Relaxed crystal structures

Cs2RhOCl5 (Cmcm), relaxed in r2SCAN+rVV10:
{"group": "Cmcm", "cell": {"a": 7.13, "b": 16.369, "c": 8.411}, "sites": [["Cs", "4c", 0, 0.0315, 0.25], ["Cs", "4c", 0, 0.7292, 0.25], ["Rh", "4c", 0, 0.3896, 0.25], ["O", "4c", 0, 0.497, 0.25], ["Cl", "4c", 0, 0.2431, 0.25], ["Cl", "16h", 0.2336, 0.3838, 0.0526]]}

RhOCl2 (P42/mcm), relaxed in r2SCAN+rVV10:
{"group": "P4_2/mcm", "cell": {"a": 5.163, "c": 11.378}, "sites": [["Rh", "2a", 0, 0, 0], ["Rh", "2c", 0.5, 0.5, 0], ["O", "4i", 0.2441, 0.2441, 0], ["Cl", "8o", 0.2654, 0.2654, 0.3583]]}

RhOCl2 (Immm), relaxed in r2SCAN+rVV10:
{"group": "Immm", "cell": {"a": 3.472, "b": 3.746, "c": 11.036}, "sites": [["Rh", "2a", 0, 0, 0], ["O", "2d", 0.5, 0, 0.5], ["Cl", "4j", 0.5, 0, 0.1445]]}

CsRhCl3 (Pm-3m), relaxed in r2SCAN+rVV10:
{"group": "Pm-3m", "cell": {"a": 4.932}, "sites": [["Cs", "1a", 0, 0, 0], ["Rh", "1b", 0.5, 0.5, 0.5], ["Cl", "3c", 0, 0.5, 0.5]]}

Mn2RhCl6 (Pnnm), relaxed in r2SCAN+rVV10:
{"group": "Pnnm", "cell": {"a": 6.197, "b": 5.749, "c": 10.77}, "sites": [["Rh", "2a", 0, 0, 0], ["Mn", "4e", 0, 0, 0.3371], ["Cl", "4g", 0.3442, 0.2601, 0], ["Cl", "8h", 0.347, 0.27, 0.3385]]}

Co2RhCl6 (Pnnm), relaxed in r2SCAN+rVV10:
{"group": "Pnnm", "cell": {"a": 5.937, "b": 5.611, "c": 10.611}, "sites": [["Rh", "2a", 0, 0, 0], ["Co", "4e", 0, 0, 0.3374], ["Cl", "4g", 0.3448, 0.2701, 0], ["Cl", "8h", 0.3398, 0.2723, 0.3339]]}

Fe2RhCl6 (Pnnm), relaxed in r2SCAN+rVV10:
{"group": "Pnnm", "cell": {"a": 5.705, "b": 5.539, "c": 11.248}, "sites": [["Rh", "2a", 0, 0, 0], ["Fe", "4e", 0, 0, 0.333], ["Cl", "4g", 0.3173, 0.2782, 0], ["Cl", "8h", 0.3189, 0.2766, 0.3319]]}

MnFeRhCl6 (Pnn2), relaxed in r2SCAN+rVV10:
{"group": "Pnn2", "cell": {"a": 6.127, "b": 5.705, "c": 10.653}, "sites": [["Rh", "2a", 0, 0, 0], ["Mn", "2a", 0, 0, 0.3367], ["Fe", "2a", 0, 0, 0.6617], ["Cl", "4c", 0.3423, 0.2614, 0.0039], ["Cl", "4c", 0.3462, 0.2704, 0.3357], ["Cl", "4c", 0.3395, 0.2673, 0.6625]]}

MnFeRhCl6 (P21212), relaxed in r2SCAN+rVV10:
{"group": "P2_12_12", "cell": {"a": 6.119, "b": 5.702, "c": 10.646}, "sites": [["Rh", "2a", 0, 0, 0.2452], ["Mn", "2a", 0, 0, 0.588], ["Fe", "2a", 0, 0, 0.9134], ["Cl", "4c", 0.3425, 0.2623, 0.2451], ["Cl", "4c", 0.3435, 0.2699, 0.5895], ["Cl", "4c", 0.3397, 0.2679, 0.9173]]}

Co2RhCl6 (Pnnm), relaxed in r2SCAN:
{"group": "Pnnm", "cell": {"a": 5.989, "b": 5.694, "c": 10.654}, "sites": [["Rh", "2a", 0, 0, 0], ["Co", "4e", 0, 0, 0.3371], ["Cl", "4g", 0.3418, 0.2768, 0], ["Cl", "8h", 0.3376, 0.2788, 0.334]]}
